Relaxed crystal structures

YCoOs (Imma), relaxed in r2SCAN:
{"group": "Imma", "cell": {"a": 5.131, "b": 5.366, "c": 7.362}, "sites": [["Y", "4e", 0, 0.25, 0.62], ["Co", "4a", 0, 0, 0], ["Os", "4c", 0.25, 0.25, 0.25]]}

CoPdSi (P4/nmm), relaxed in r2SCAN:
{"group": "P4/nmm", "origin": 2, "cell": {"a": 3.535, "c": 6.014}, "sites": [["Co", "2a", 0.75, 0.25, 0], ["Pd", "2c", 0.25, 0.25, 0.3691], ["Si", "2c", 0.25, 0.25, 0.7671]]}

CoPdSi (Pnma), relaxed in r2SCAN:
{"group": "Pnma", "cell": {"a": 5.857, "b": 3.68, "c": 6.889}, "sites": [["Pd", "4c", 0.0331, 0.25, 0.1712], ["Co", "4c", 0.145, 0.25, 0.561], ["Si", "4c", 0.2696, 0.25, 0.8746]]}

CoPdSi (P4/nmm), relaxed in revTPSS:
{"group": "P4/nmm", "origin": 2, "cell": {"a": 3.503, "c": 6.027}, "sites": [["Co", "2a", 0.75, 0.25, 0], ["Pd", "2c", 0.25, 0.25, 0.3676], ["Si", "2c", 0.25, 0.25, 0.7649]]}

ZrCoCd (Cmcm), relaxed in r2SCAN:
{"group": "Cmcm", "cell": {"a": 3.279, "b": 16.629, "c": 3.965}, "sites": [["Zr", "4c", 0, 0.0869, 0.25], ["Co", "4c", 0, 0.4572, 0.25], ["Cd", "4c", 0, 0.2949, 0.25]]}
